Relaxed structures from a DFT study of these cases:
- a Si vacancy near the interface of nitrided SiO2 on 4H-SiC(11-20)
- a Si vacancy with added 4 H near the interface of nitrided SiO2 on 4H-SiC(11-20)

They can include metastable forms and reference structures, such as a clean host or a free molecule. Learned potentials proposed many of the starting structures, and made any amorphous part.

A periodic cell (C68H5N12O60Si107, net moment 1 μB), relaxed in HSE06:
252
Lattice="10.6618 0 0 0 10.0772 0 0.2082 1.0451 27.3764" pbc="T T T"
Si 2.633 0.169 0.611
C 2.722 2.13 0.578
Si 8.012 0.404 0.737
Si 0.949 2.882 0.652
Si 9.952 5.387 0.691
Si 6.198 7.815 0.724
C 6.301 9.689 0.714
Si 6.262 2.852 0.799
Si 4.59 5.283 0.795
Si 0.938 7.842 0.782
N 7.846 2.15 0.926
N 0.874 4.643 0.866
N 6.21 4.602 0.914
N 4.629 7.033 0.923
N 10.015 7.135 0.912
N 1.006 9.604 0.864
C 0.038 2.127 2.142
C 8.933 4.667 2.131
C 3.619 9.657 2.136
Si 0.075 0.237 2.179
Si 5.375 0.262 2.21
Si 3.58 2.743 2.212
Si 8.909 2.776 2.186
C 3.58 4.64 2.231
Si 1.817 5.272 2.213
Si 7.164 5.282 2.209
C 1.878 7.152 2.227
C 7.208 7.17 2.16
Si 3.648 7.75 2.217
Si 8.983 7.797 2.188
C 8.963 9.7 2.162
C 5.343 2.144 2.257
Si 2.719 0.217 3.715
Si 8.069 0.247 3.737
C 2.69 2.116 3.734
Si 0.916 2.751 3.727
Si 9.821 5.282 3.73
Si 6.299 7.797 3.736
C 0.938 9.685 3.743
C 6.287 9.689 3.733
C 8.061 2.149 3.756
Si 6.27 2.766 3.77
C 0.933 4.644 3.754
C 6.284 4.659 3.766
Si 4.494 5.273 3.768
C 4.52 7.174 3.772
C 9.832 7.183 3.753
Si 0.959 7.792 3.757
Si 0.059 0.242 5.279
Si 5.394 0.238 5.274
C 0.047 2.134 5.277
C 5.38 2.133 5.292
Si 3.599 2.75 5.278
Si 8.937 2.76 5.291
C 3.604 4.64 5.294
C 8.937 4.648 5.273
Si 1.827 5.272 5.287
Si 7.165 5.282 5.294
C 1.846 7.168 5.286
C 7.176 7.176 5.277
Si 3.622 7.795 5.293
Si 8.948 7.799 5.283
C 3.616 9.685 5.265
C 8.945 9.689 5.279
C 2.718 2.134 6.822
C 8.046 2.139 6.827
Si 0.94 2.755 6.817
Si 6.269 2.761 6.824
C 0.942 4.643 6.823
C 6.274 4.649 6.827
Si 4.497 5.276 6.826
Si 9.83 5.272 6.815
C 4.507 7.172 6.828
C 9.829 7.16 6.807
Si 0.954 7.795 6.82
Si 6.281 7.798 6.812
C 0.958 9.699 6.81
C 6.276 9.686 6.811
Si 2.729 10.319 6.812
Si 8.049 10.323 6.814
C 7.169 7.173 8.344
Si 5.389 10.319 8.348
C 5.382 2.135 8.354
C 10.713 2.136 8.357
Si 3.607 2.757 8.364
Si 8.936 2.756 8.366
C 3.61 4.644 8.361
C 8.938 4.644 8.356
Si 1.834 5.269 8.357
Si 7.165 5.281 8.358
C 1.86 7.158 8.351
Si 3.624 7.798 8.363
Si 8.946 7.795 8.353
H 0.065 8.447 8.359
C 3.612 9.688 8.357
C 8.925 9.7 8.357
Si 10.721 10.318 8.37
C 2.714 2.136 9.909
C 8.042 2.137 9.908
Si 0.933 2.751 9.899
Si 6.267 2.763 9.887
C 0.94 4.64 9.893
C 6.274 4.651 9.894
Si 4.501 5.281 9.892
Si 9.824 5.266 9.897
C 4.515 7.177 9.901
C 9.833 7.155 9.898
Si 0.959 7.794 9.886
Si 6.289 7.8 9.88
C 0.959 9.698 9.938
C 6.278 9.688 9.878
Si 2.731 10.319 9.907
Si 8.052 10.322 9.899
C 5.382 2.147 11.415
C 10.702 2.13 11.435
C 8.923 4.637 11.441
C 3.621 4.657 11.427
Si 1.835 5.267 11.421
Si 7.152 5.285 11.431
C 1.856 7.173 11.409
C 7.18 7.182 11.408
Si 3.635 7.798 11.443
Si 8.965 7.799 11.422
C 8.943 9.691 11.436
Si 5.401 10.323 11.409
Si 8.919 2.745 11.458
Si 3.594 2.765 11.451
C 3.617 9.695 11.451
Si 10.72 10.312 11.479
Si 9.845 5.284 12.947
C 9.895 7.17 12.946
C 6.298 9.692 12.945
C 2.665 2.144 13.029
C 8.019 2.126 13.032
Si 0.89 2.72 12.999
Si 6.25 2.77 12.969
C 0.931 4.624 12.964
C 6.267 4.661 13.007
Si 4.482 5.289 12.986
C 4.559 7.172 13.006
Si 1.001 7.789 12.96
Si 6.324 7.797 12.963
Si 2.709 10.337 12.994
Si 8.075 10.298 13.003
C 0.954 9.678 13.075
N 5.221 2.142 14.24
N 2.02 7.105 14.22
N 10.573 2.004 14.309
N 3.49 4.625 14.295
N 7.331 7.138 14.255
N 9.015 9.578 14.336
Si 1.883 5.373 14.392
Si 8.941 7.817 14.418
Si 5.349 10.458 14.36
Si 8.994 2.767 14.522
Si 3.643 2.875 14.456
C 9 4.67 14.534
Si 7.245 5.383 14.451
Si 3.591 7.823 14.465
C 3.653 9.688 14.469
Si 10.6 10.332 14.559
H 3.144 10.043 15.374
O 6.341 10.124 15.579
O 0.918 5.163 15.708
O 9.645 7.114 15.728
H 8.419 2.275 15.791
O 6.465 4.949 15.798
Si 9.983 5.508 15.9
O 4.172 7.325 15.897
O 3.151 2.529 15.986
O 0.437 9.915 16.083
O 4.155 4.685 17.109
Si 5.734 5.058 17.214
Si 6.377 10.02 17.16
Si 3.335 3.328 17.402
O 9.55 5.077 17.397
Si 4.622 7.598 17.419
O 5.117 9.123 17.61
O 7.747 9.338 17.603
Si 0.526 9.983 17.716
O 6.396 1.415 17.77
O 5.823 6.57 17.759
O 0.404 1.451 18.132
O 1.904 3.58 18.075
O 6.404 4.005 18.23
O 1.937 9.43 18.278
O 4.219 2.517 18.499
O 3.411 7.337 18.452
O 10.06 9.169 18.561
Si 5.825 2.576 18.703
Si 0.944 2.676 19.012
Si 9.874 5.037 18.976
Si 8.513 9.297 19.015
O 0.436 6.045 19.321
Si 2.737 8.502 19.342
O 10.314 3.549 19.422
O 7.893 8.038 19.809
O 8.618 5.509 19.89
O 8.253 10.603 19.945
O 3.941 9.296 20.063
O 6.302 2.348 20.211
O 1.794 2.192 20.292
O 1.788 7.9 20.507
Si 0.659 6.782 20.748
Si 8.434 6.87 20.767
Si 7.195 1.225 20.958
O 9.901 7.399 21.235
O 6.131 10.171 21.448
Si 4.553 9.786 21.468
O 3.728 1.041 21.816
Si 2.343 1.847 21.755
O 1.03 5.709 21.905
O 7.467 6.625 22.026
O 8.041 1.982 22.114
O 1.174 0.986 22.482
O 4.309 8.603 22.54
O 2.666 3.166 22.64
O 9.677 4.122 22.662
O 6.999 4.232 22.947
Si 8.317 3.286 23.042
Si 0.179 5.158 23.173
Si 6.841 5.81 23.291
O 5.307 6.325 23.551
Si 4.939 7.898 23.843
O 10.187 6.368 23.989
O 6.391 8.541 24.069
Si 1.02 10.855 24.076
Si 2.323 3.397 24.202
O 1.21 4.545 24.244
O 10.133 10.736 24.446
O 1.9 9.598 24.534
O 8.569 2.786 24.566
O 7.694 5.997 24.664
O 1.65 2.067 24.824
O 7.56 10.524 25.027
O 3.6 3.751 25.107
Si 9.1 6.666 25.124
O 3.999 8.237 25.13
O 8.885 8.263 25.06
Si 8.888 1.34 25.2
Si 7.43 8.937 25.21
Si 2.844 9.181 25.775
Si 4.044 3.995 26.637
O 9.537 6.132 26.588
O 6.906 8.406 26.634
O 3.387 10.494 26.624
O 9.16 1.334 26.785
O 5.593 3.475 26.847
H 0.419 3.619 26.791
O 1.886 8.376 26.801
O 4.115 5.619 26.864
H 5.971 11.079 27.2
